Relaxed surfaces of NpNiBN (P4/nmm)

Miller indices refer to the conventional cell with roughly a = 3.5 Å, c = 7.5 Å. A slab's termination, or an adsorbate's site, needn't be the most stable one. Unless it was free, the lattice is the bulk crystal's, which may come from another functional.

A (001) slab (2 B, 2 N, 2 Ni and 2 Np atoms, net moment 7.7 μB), relaxed in RPBE:
8
Lattice="3.5256 0 0 0 3.5256 0 0 0 20.7365" pbc="T T F"
N 2.644 2.644 7.644
Np 0.881 0.881 7.909
B 2.644 2.644 9.147
Ni 2.644 0.881 10.368
Ni 0.881 2.644 10.368
B 0.881 0.881 11.589
Np 2.644 2.644 12.827
N 0.881 0.881 13.092

A (001) slab with C added as an adsorbate (4 B, 1 C, 4 N, 4 Ni and 4 Np atoms, net moment 14.7 μB), relaxed in RPBE with the first 10 atoms held:
17
Lattice="3.5256 3.5256 0 -3.5256 3.5256 0 0 0 20.7365" pbc="T T F"
N -0.881 2.644 6.394
N 2.644 2.644 6.394
Np 0.881 0.881 6.659
Np 0.881 4.407 6.659
B -0.881 2.644 7.897
B 2.644 2.644 7.897
Ni -0.881 0.881 9.118
Ni -2.644 2.644 9.118
Ni 0.881 2.644 9.118
Ni -0.881 4.407 9.118
B -2.644 4.402 10.246
B 0.881 4.434 10.329
Np -0.824 2.645 11.689
Np 2.587 2.645 11.689
N -2.644 4.253 11.743
N 0.881 4.492 11.806
C 0.881 1.505 12.869

A (001) slab with CH3 added as an adsorbate (4 B, 1 C, 3 H, 4 N, 4 Ni and 4 Np atoms, net moment 15 μB), relaxed in RPBE with the first 10 atoms held:
20
Lattice="3.5256 3.5256 0 -3.5256 3.5256 0 0 0 20.7365" pbc="T T F"
N -0.881 2.644 6.394
N 2.644 2.644 6.394
Np 0.881 0.881 6.659
Np 0.881 4.407 6.659
B -0.881 2.644 7.897
B 2.644 2.644 7.897
Ni -0.881 0.881 9.118
Ni -2.644 2.644 9.118
Ni 0.881 2.644 9.118
Ni -0.881 4.407 9.118
B 0.879 0.882 10.32
B 0.884 4.407 10.32
Np -0.881 2.647 11.587
N 0.862 0.88 11.802
N 0.9 4.406 11.802
Np -0.881 6.166 11.8
C -0.881 6.075 14.247
H -0.881 5.034 14.611
H 1.751 3.055 14.651
H 0.012 6.581 14.651
